Relaxed structures from a DFT study of atomic H adsorbed on Al/Ni-terminated NiAl(110) precovered with 3.2 I per nm²

They can include metastable forms and reference structures, such as a clean host or a free molecule. Learned potentials proposed many of the starting structures, and made any amorphous part.

A slab (Al32HI3Ni32), relaxed in rev-vdW-DF2 with the first 32 atoms held:
68
Lattice="9.9787 0 0 -3.3262 9.408 0 0 0 22.5" pbc="T T F"
Ni 0 0 6
Al 2.495 0 6
Ni 4.989 0 6
Al 7.484 0 6
Al -0.832 2.352 6
Ni 1.663 2.352 6
Al 4.158 2.352 6
Ni 6.652 2.352 6
Ni -1.663 4.704 6
Al 0.832 4.704 6
Ni 3.326 4.704 6
Al 5.821 4.704 6
Al -2.495 7.056 6
Ni 0 7.056 6
Al 2.495 7.056 6
Ni 4.989 7.056 6
Al 0.832 1.176 8.037
Ni 3.326 1.176 8.037
Al 5.821 1.176 8.037
Ni 8.316 1.176 8.037
Ni 0 3.528 8.037
Al 2.495 3.528 8.037
Ni 4.989 3.528 8.037
Al 7.484 3.528 8.037
Al -0.832 5.88 8.037
Ni 1.663 5.88 8.037
Al 4.158 5.88 8.037
Ni 6.653 5.88 8.037
Ni -1.663 8.232 8.037
Al 0.832 8.232 8.037
Ni 3.326 8.232 8.037
Al 5.821 8.232 8.037
Al 7.484 0 10.047
Al 0.832 4.704 10.047
Al 5.821 4.704 10.003
Al 2.494 0 10.055
Ni 4.993 0.014 10.078
Al -0.828 2.349 10.064
Ni 1.676 2.359 10.083
Al 4.165 2.359 10.056
Ni 6.662 2.358 10.062
Ni 3.326 4.716 10.059
Ni 8.313 4.693 10.062
Ni -0.012 7.048 10.078
Al 7.48 7.047 10.056
Al 2.486 7.062 10.063
Ni 4.978 7.052 10.059
Ni 6.65 9.394 10.083
Ni 3.349 1.185 12.025
Ni 8.311 1.157 12.022
Ni 0.016 3.538 12.022
Ni 5.052 3.606 12.01
Ni 6.6 5.795 12.009
Ni 1.638 5.882 12.027
Ni -1.664 8.208 12.026
Ni 3.316 8.255 12.027
Al 0.79 1.206 12.076
Al 5.782 1.249 12.104
Al 2.582 3.509 12.094
Al 7.531 3.495 12.119
Al -0.913 5.892 12.104
Al 4.109 5.915 12.092
Al 0.865 8.208 12.081
Al 5.868 8.156 12.094
H 5.564 4.886 12.998
I 2.32 0.123 14.275
I 0.974 4.594 14.288
I 4.308 9.31 14.288

A slab (Al32HI3Ni32), relaxed in rev-vdW-DF2 with the first 32 atoms held:
68
Lattice="9.9787 0 0 -3.3262 9.408 0 0 0 22.5" pbc="T T F"
Ni 0 0 6
Al 2.495 0 6
Ni 4.989 0 6
Al 7.484 0 6
Al -0.832 2.352 6
Ni 1.663 2.352 6
Al 4.158 2.352 6
Ni 6.652 2.352 6
Ni -1.663 4.704 6
Al 0.832 4.704 6
Ni 3.326 4.704 6
Al 5.821 4.704 6
Al -2.495 7.056 6
Ni 0 7.056 6
Al 2.495 7.056 6
Ni 4.989 7.056 6
Al 0.832 1.176 8.037
Ni 3.326 1.176 8.037
Al 5.821 1.176 8.037
Ni 8.316 1.176 8.037
Ni 0 3.528 8.037
Al 2.495 3.528 8.037
Ni 4.989 3.528 8.037
Al 7.484 3.528 8.037
Al -0.832 5.88 8.037
Ni 1.663 5.88 8.037
Al 4.158 5.88 8.037
Ni 6.653 5.88 8.037
Ni -1.663 8.232 8.037
Al 0.832 8.232 8.037
Ni 3.326 8.232 8.037
Al 5.821 8.232 8.037
Al 2.5 0.002 10.019
Al 4.155 2.342 10.042
Ni 6.66 2.344 10.044
Al -0.834 2.36 10.048
Ni 3.309 4.701 10.046
Al 5.815 4.701 10.046
Al 2.502 7.046 10.045
Ni 0.022 0.005 10.097
Al 7.485 0.007 10.064
Ni 1.663 2.354 10.059
Al 0.83 4.699 10.068
Ni 8.303 4.707 10.071
Al -2.494 7.066 10.076
Ni -0.003 7.07 10.079
Ni 4.99 7.05 10.09
Ni 1.673 9.4 10.058
Ni 3.316 1.161 12.018
Ni 8.296 1.193 12.018
Ni -0.018 3.549 12.029
Ni 4.958 3.485 11.975
Ni 6.638 5.843 12.022
Ni 1.657 5.865 12.026
Ni 3.332 8.239 12.015
Al 0.853 1.209 12.074
Al 5.807 1.193 12.145
Al 2.511 3.511 12.145
Al 7.404 3.543 12.099
Al 4.188 5.803 12.091
Al -0.809 5.862 12.075
Al 0.862 8.242 12.059
Ni -1.591 8.321 12.073
Al 5.783 8.268 12.085
H -0.492 9.283 12.979
I -0.695 2.241 14.292
I 2.549 7.053 14.283
I 7.232 7.181 14.287

A slab (Al32HI3Ni32), relaxed in rev-vdW-DF2 with the first 32 atoms held:
68
Lattice="9.9787 0 0 -3.3262 9.408 0 0 0 22.5" pbc="T T F"
Ni 0 0 6
Al 2.495 0 6
Ni 4.989 0 6
Al 7.484 0 6
Al -0.832 2.352 6
Ni 1.663 2.352 6
Al 4.158 2.352 6
Ni 6.652 2.352 6
Ni -1.663 4.704 6
Al 0.832 4.704 6
Ni 3.326 4.704 6
Al 5.821 4.704 6
Al -2.495 7.056 6
Ni 0 7.056 6
Al 2.495 7.056 6
Ni 4.989 7.056 6
Al 0.832 1.176 8.037
Ni 3.326 1.176 8.037
Al 5.821 1.176 8.037
Ni 8.316 1.176 8.037
Ni 0 3.528 8.037
Al 2.495 3.528 8.037
Ni 4.989 3.528 8.037
Al 7.484 3.528 8.037
Al -0.832 5.88 8.037
Ni 1.663 5.88 8.037
Al 4.158 5.88 8.037
Ni 6.653 5.88 8.037
Ni -1.663 8.232 8.037
Al 0.832 8.232 8.037
Ni 3.326 8.232 8.037
Al 5.821 8.232 8.037
Al 2.492 0.007 10.047
Al 0.826 4.708 10.003
Al 5.814 4.705 10.047
Ni 0.002 0.019 10.089
Al 7.485 -0.001 10.055
Al -0.832 2.364 10.056
Ni 1.665 2.361 10.06
Al 4.159 2.351 10.064
Ni 6.66 2.359 10.073
Ni -1.668 4.722 10.061
Ni 3.319 4.699 10.06
Ni 4.972 7.047 10.089
Ni -0.018 7.055 10.061
Al 2.483 7.053 10.056
Al 7.473 7.064 10.062
Ni 1.659 9.398 10.073
Ni 3.335 1.154 12.026
Ni 8.314 1.202 12.026
Ni 5.013 3.527 12.026
Ni 0.053 3.614 12.009
Ni 1.6 5.802 12.009
Ni 6.636 5.872 12.022
Ni 3.3 8.225 12.026
Ni -1.661 8.251 12.022
Al 5.784 1.202 12.079
Al 0.783 1.262 12.104
Al 2.536 3.499 12.098
Al 7.556 3.514 12.096
Al -0.886 5.918 12.114
Al 4.061 5.897 12.104
Al 0.869 8.169 12.096
Al 5.859 8.205 12.079
H 0.582 4.881 13.003
I 2.364 0.086 14.288
I 5.694 4.801 14.288
I 4.323 9.291 14.277

A slab (Al32HI3Ni32), relaxed in rev-vdW-DF2 with the first 32 atoms held:
68
Lattice="9.9787 0 0 -3.3262 9.408 0 0 0 22.5" pbc="T T F"
Ni 0 0 6
Al 2.495 0 6
Ni 4.989 0 6
Al 7.484 0 6
Al -0.832 2.352 6
Ni 1.663 2.352 6
Al 4.158 2.352 6
Ni 6.652 2.352 6
Ni -1.663 4.704 6
Al 0.832 4.704 6
Ni 3.326 4.704 6
Al 5.821 4.704 6
Al -2.495 7.056 6
Ni 0 7.056 6
Al 2.495 7.056 6
Ni 4.989 7.056 6
Al 0.832 1.176 8.037
Ni 3.326 1.176 8.037
Al 5.821 1.176 8.037
Ni 8.316 1.176 8.037
Ni 0 3.528 8.037
Al 2.495 3.528 8.037
Ni 4.989 3.528 8.037
Al 7.484 3.528 8.037
Al -0.832 5.88 8.037
Ni 1.663 5.88 8.037
Al 4.158 5.88 8.037
Ni 6.653 5.88 8.037
Ni -1.663 8.232 8.037
Al 0.832 8.232 8.037
Ni 3.326 8.232 8.037
Al 5.821 8.232 8.037
Al 2.492 0.002 10.044
Al 7.479 0.007 10.04
Al 9.138 2.359 10.044
Al 0.823 4.707 10.04
Al 2.498 7.053 10.02
Al 4.147 2.347 10.066
Ni 6.637 2.349 10.073
Ni 1.669 2.353 10.093
Ni -1.665 4.719 10.073
Ni 3.328 4.695 10.055
Al 5.81 4.712 10.071
Al -2.493 7.067 10.066
Ni -0.007 7.085 10.058
Ni 4.998 7.057 10.055
Ni -3.325 9.402 10.093
Ni 1.634 9.406 10.058
Ni 8.273 1.182 12.014
Ni 4.992 3.514 12.024
Ni -0.02 3.566 12.014
Ni 1.684 5.899 11.96
Ni 6.667 5.882 12.025
Ni 3.315 8.206 11.96
Ni 3.28 1.132 12.072
Al 5.842 1.115 12.096
Al 0.809 1.192 12.063
Al 2.441 3.594 12.106
Al 7.433 3.564 12.081
Al -0.767 5.88 12.096
Al 4.144 5.89 12.122
Al 0.905 8.18 12.145
Ni -1.637 8.29 12.072
Al 5.741 8.261 12.106
H -0.526 9.192 12.95
I -0.708 2.264 14.281
I 3.986 2.562 14.303
I 7.226 7.151 14.304

A slab (Al32HI3Ni32), relaxed in rev-vdW-DF2 with the first 32 atoms held:
68
Lattice="9.9787 0 0 -3.3262 9.408 0 0 0 22.5" pbc="T T F"
Ni 0 0 6
Al 2.495 0 6
Ni 4.989 0 6
Al 7.484 0 6
Al -0.832 2.352 6
Ni 1.663 2.352 6
Al 4.158 2.352 6
Ni 6.652 2.352 6
Ni -1.663 4.704 6
Al 0.832 4.704 6
Ni 3.326 4.704 6
Al 5.821 4.704 6
Al -2.495 7.056 6
Ni 0 7.056 6
Al 2.495 7.056 6
Ni 4.989 7.056 6
Al 0.832 1.176 8.037
Ni 3.326 1.176 8.037
Al 5.821 1.176 8.037
Ni 8.316 1.176 8.037
Ni 0 3.528 8.037
Al 2.495 3.528 8.037
Ni 4.989 3.528 8.037
Al 7.484 3.528 8.037
Al -0.832 5.88 8.037
Ni 1.663 5.88 8.037
Al 4.158 5.88 8.037
Ni 6.653 5.88 8.037
Ni -1.663 8.232 8.037
Al 0.832 8.232 8.037
Ni 3.326 8.232 8.037
Al 5.821 8.232 8.037
Al 2.494 0.001 10.047
Al 5.828 4.699 10.046
Al 2.497 7.054 9.998
Al 4.158 2.349 10.076
Ni 6.649 2.342 10.069
Al -0.833 2.353 10.051
Ni 1.666 2.358 10.064
Ni -1.655 4.71 10.069
Al 0.837 4.707 10.066
Ni 3.342 4.714 10.063
Ni 4.986 7.038 10.063
Al -2.492 7.056 10.076
Ni 0.01 7.069 10.064
Ni 1.655 9.394 10.064
Al 4.156 9.402 10.066
Ni 6.648 9.404 10.064
Ni 8.289 1.138 12.033
Al 0.814 1.188 12.035
Ni 3.299 1.205 12.034
Ni 5.012 3.498 12.034
Al 7.501 3.516 12.035
Ni 0.027 3.566 12.033
Ni 1.708 5.945 12.006
Ni 6.688 5.869 12.035
Ni -1.7 8.248 12.033
Ni 3.28 8.168 12.006
Al 5.817 1.138 12.122
Al 2.497 3.558 12.116
Al -0.798 5.896 12.122
Al 4.163 5.876 12.083
Al 0.833 8.231 12.09
Al 5.793 8.22 12.116
H 2.709 6.905 12.991
I 9.144 2.355 14.288
I 5.647 4.825 14.299
I -0.657 9.283 14.299
